Relaxed surfaces of Ag2GeTe2S (Cmc21)

Miller indices refer to the conventional cell with roughly a = 13.3 Å, b = 7.5 Å, c = 7.0 Å. A slab's termination, or an adsorbate's site, needn't be the most stable one. Unless it was free, the lattice is the bulk crystal's, which may come from another functional.

A (100) slab with N added as an adsorbate (8 Ag, 4 Ge, 1 N, 4 S and 8 Te atoms, net moment 1 μB), relaxed in RPBE with the first 16 atoms held:
25
Lattice="7.0528 0 0 0 7.582 0 0 0 25.5209" pbc="T T F"
Te 0.712 1.524 5.903
Te 4.239 6.058 5.903
Ag 3.304 0.968 6.765
Ag 6.83 6.614 6.765
Ge 0.068 2.691 8.12
Ge 3.594 4.891 8.12
S 4.61 2.76 8.168
S 1.083 4.822 8.168
Ag 3.574 1.325 10.119
Ag 0.048 6.257 10.119
Te 0.767 1.416 10.297
Te 4.293 6.166 10.297
Te 4.293 2.375 12.724
Te 0.767 5.207 12.724
Ag 0.048 2.466 12.902
Ag 3.574 5.116 12.902
S 1.05 0.965 14.716
Ge 3.488 1.139 14.895
Ge 0.071 6.424 14.923
S 4.695 6.595 14.912
N 3.33 2.098 16.443
Ag 0.592 2.822 16.416
Ag 3.581 5.234 16.753
Te 0.853 5.457 17.24
Te 4.893 2.861 17.468

A (100) slab with N added as an adsorbate (8 Ag, 4 Ge, 1 N, 4 S and 8 Te atoms, net moment 0.7 μB), relaxed in RPBE with the first 16 atoms held:
25
Lattice="7.0528 0 0 0 7.582 0 0 0 25.5209" pbc="T T F"
Te 0.712 1.524 5.903
Te 4.239 6.058 5.903
Ag 3.304 0.968 6.765
Ag 6.83 6.614 6.765
Ge 0.068 2.691 8.12
Ge 3.594 4.891 8.12
S 4.61 2.76 8.168
S 1.083 4.822 8.168
Ag 3.574 1.325 10.119
Ag 0.048 6.257 10.119
Te 0.767 1.416 10.297
Te 4.293 6.166 10.297
Te 4.293 2.375 12.724
Te 0.767 5.207 12.724
Ag 0.048 2.466 12.902
Ag 3.574 5.116 12.902
S 1.018 1.104 14.892
Ge 3.458 1.111 14.898
Ge 7.012 6.549 14.867
S 4.344 6.343 15.007
Ag 6.789 2.813 16.441
N 4.166 5.774 16.432
Ag 2.666 4.178 16.91
Te 4.22 1.954 17.249
Te 0.27 5.407 17.25

A (100) slab (8 Ag, 4 Ge, 4 S and 8 Te atoms), relaxed in r2SCAN+rVV10:
24
Lattice="6.7174 0 0 0 7.298 0 0 0 25.1473" pbc="T T F"
Te 0.687 1.547 7.028
Te 4.046 5.751 7.028
Ag 3.143 0.837 8.014
Ag 6.502 6.461 8.014
Ge 0.063 2.595 9.234
Ge 3.421 4.703 9.234
S 4.39 2.619 9.301
S 1.031 4.679 9.301
Ag 3.434 1.22 11.154
Ag 0.075 6.078 11.154
Te 0.717 1.438 11.408
Te 4.075 5.86 11.408
Te 4.075 2.211 13.739
Te 0.717 5.087 13.739
Ag 0.075 2.429 13.994
Ag 3.434 4.869 13.994
S 1.031 1.03 15.846
S 4.39 6.268 15.846
Ge 3.421 1.054 15.913
Ge 0.063 6.244 15.913
Ag 6.502 2.812 17.133
Ag 3.143 4.486 17.133
Te 4.046 2.102 18.119
Te 0.687 5.196 18.119

A (110) slab (8 Ag, 4 Ge, 4 S and 8 Te atoms), relaxed in r2SCAN+rVV10:
24
Lattice="6.7174 0 0 0 7.4514 0 0 0 25.3632" pbc="T T F"
Te 3.996 1.192 6.869
S 0.91 6.122 7.061
Ge 2.917 6.545 7.651
Ag 6.391 0.641 8.091
Te 4.131 4.887 9.103
Ag 0.102 5.402 9.333
Ag 3.472 2.074 9.455
Te 0.749 2.594 9.696
Ag 3.568 6.355 11.376
S 4.406 1.286 11.719
Ge 0.087 1.31 11.787
Te 0.833 6.332 11.799
S 1.047 2.288 13.644
Ge 3.446 2.264 13.576
Te 4.192 4.693 13.564
Ag 0.209 4.67 13.987
Te 4.108 0.98 15.667
Ag 0.114 1.5 15.909
Ag 3.461 5.623 16.03
Te 0.773 6.138 16.26
Ag 3.032 2.933 17.272
Ge 6.276 4.48 17.713
S 4.269 4.903 18.302
Te 0.637 2.382 18.494

A (100) slab (12 Ag, 6 Ge, 6 S and 12 Te atoms), relaxed in r2SCAN+rVV10 with the first 12 atoms held:
36
Lattice="6.7174 0 0 0 7.298 0 0 0 31.6441" pbc="T T F"
Te 4.028 2.205 13.697
Te 0.67 5.093 13.697
Ag 0.007 2.459 14.021
Ag 3.366 4.839 14.021
S 0.993 1.011 15.822
Ge 3.361 1.051 15.822
Ge 0.003 6.247 15.822
S 4.351 6.287 15.822
Ag 0.007 2.459 17.623
Ag 3.366 4.839 17.623
Te 4.028 2.205 17.947
Te 0.67 5.093 17.947
Te 0.637 1.548 6.989
Te 3.996 5.75 6.989
Ag 3.097 0.84 7.966
Ag 6.456 6.458 7.966
Ge 0.018 2.596 9.199
Ge 3.377 4.702 9.199
S 4.341 2.614 9.264
S 0.983 4.684 9.264
Ag 3.379 1.192 11.102
Ag 0.02 6.106 11.102
Te 0.666 1.462 11.384
Te 4.025 5.836 11.384
Te 0.666 1.462 20.26
Te 4.025 5.836 20.26
Ag 3.379 1.192 20.542
Ag 0.02 6.106 20.542
Ge 0.018 2.596 22.446
S 4.341 2.614 22.38
S 0.983 4.684 22.38
Ge 3.377 4.702 22.446
Ag 3.097 0.84 23.678
Ag 6.456 6.458 23.678
Te 0.637 1.548 24.655
Te 3.996 5.75 24.655

A (100) slab with H added as an adsorbate (8 Ag, 4 Ge, 1 H, 4 S and 8 Te atoms), relaxed in RPBE with the first 16 atoms held:
25
Lattice="7.0528 0 0 0 7.582 0 0 0 25.5209" pbc="T T F"
Te 0.712 1.524 5.903
Te 4.239 6.058 5.903
Ag 3.304 0.968 6.765
Ag 6.83 6.614 6.765
Ge 0.068 2.691 8.12
Ge 3.594 4.891 8.12
S 4.61 2.76 8.168
S 1.083 4.822 8.168
Ag 3.574 1.325 10.119
Ag 0.048 6.257 10.119
Te 0.767 1.416 10.297
Te 4.293 6.166 10.297
Te 4.293 2.375 12.724
Te 0.767 5.207 12.724
Ag 0.048 2.466 12.902
Ag 3.574 5.116 12.902
S 4.635 6.631 14.8
Ge 3.35 1.11 14.893
Ge 7.024 6.498 14.855
S 0.801 1.096 14.983
Ag 4.087 4.578 16.005
Ag 6.554 2.758 16.502
Te 0.822 5.173 17.165
Te 3.927 2.222 17.252
H 6.606 5.929 17.983

A (100) slab with CO added as an adsorbate (8 Ag, 1 C, 4 Ge, 1 O, 4 S and 8 Te atoms), relaxed in r2SCAN with the first 12 atoms held:
26
Lattice="6.8621 0 0 0 7.4009 0 0 0 25.283" pbc="T T F"
Te 0.7 1.504 5.909
Te 4.131 5.897 5.909
Ag 3.199 0.894 6.879
Ag 6.63 6.507 6.879
Ge 0.068 2.628 8.084
S 4.501 2.693 8.133
S 1.07 4.708 8.133
Ge 3.5 4.773 8.084
Ag 3.485 1.276 9.99
Ag 0.054 6.125 9.99
Te 0.739 1.405 10.229
Te 4.17 5.996 10.229
Te 4.158 2.288 12.577
Te 0.727 5.085 12.554
Ag 0.042 2.404 12.806
Ag 3.473 4.972 12.793
S 1.058 0.985 14.664
Ge 3.49 1.058 14.713
Ge 0.055 6.304 14.692
S 4.485 6.366 14.654
Ag 6.594 2.756 15.94
Ag 3.43 4.837 16.538
Te 4.103 2.135 16.925
Te 0.678 5.161 16.87
C 4.213 5.777 18.411
O 4.26 5.897 19.534

A (100) slab (8 Ag, 4 Ge, 4 S and 8 Te atoms), relaxed in r2SCAN with the first 12 atoms held:
24
Lattice="6.8621 0 0 0 7.4009 0 0 0 25.283" pbc="T T F"
Te 0.7 1.504 5.909
Te 4.131 5.897 5.909
Ag 3.199 0.894 6.879
Ag 6.63 6.507 6.879
Ge 0.068 2.628 8.084
S 4.501 2.693 8.133
S 1.07 4.708 8.133
Ge 3.5 4.773 8.084
Ag 3.485 1.276 9.99
Ag 0.054 6.125 9.99
Te 0.739 1.405 10.229
Te 4.17 5.996 10.229
Te 4.17 2.296 12.558
Te 0.731 5.105 12.561
Ag 0.057 2.42 12.795
Ag 3.478 4.972 12.788
S 4.498 6.394 14.649
S 1.061 1.013 14.663
Ge 3.493 1.073 14.7
Ge 0.065 6.329 14.706
Ag 6.621 2.804 15.929
Ag 3.199 4.601 15.909
Te 4.117 2.195 16.88
Te 0.697 5.205 16.882
